Relaxed surfaces of ZrTe3 (C2/m)

Miller indices refer to the conventional cell with roughly a = 14.9 Å, b = 4.0 Å, c = 8.3 Å, beta = 93.9°. A slab's termination, or an adsorbate's site, needn't be the most stable one. Unless it was free, the lattice is the bulk crystal's, which may come from another functional.

A (40-1) slab (24 Te and 8 Zr atoms), relaxed in r2SCAN+D4 with the first 18 atoms held:
32
Lattice="3.8671 0 0 1.9335 17.943 0 0 0 32.2233" pbc="T T F"
Zr 3.867 6.615 12.722
Zr 1.934 11.328 12.707
Te 1.934 14.105 13.895
Te 1.934 8.413 14.036
Te 1.934 2.355 14.295
Te 1.934 5.278 14.531
Te 3.867 17.163 14.79
Te 3.867 11.471 14.93
Zr 3.867 1.019 16.104
Zr 3.867 14.248 16.119
Te 3.867 3.796 17.293
Te 1.934 16.047 17.433
Te 1.934 9.989 17.692
Te 1.934 12.911 17.928
Te 1.934 6.854 18.188
Te 1.934 1.162 18.328
Zr 1.934 3.939 19.517
Zr 3.867 8.652 19.501
Te 3.867 5.526 7.486
Te 3.867 2.817 7.695
Zr 1.934 4.358 9.399
Te 1.934 7.037 10.522
Te 3.867 10.069 10.825
Te 3.867 12.814 11.048
Te 3.867 3.844 11.478
Te 3.867 11.423 20.745
Te 3.867 2.453 21.175
Te 3.867 5.198 21.399
Te 1.934 8.23 21.701
Zr 1.934 10.909 22.824
Te 3.867 12.45 24.528
Te 3.867 9.741 24.738
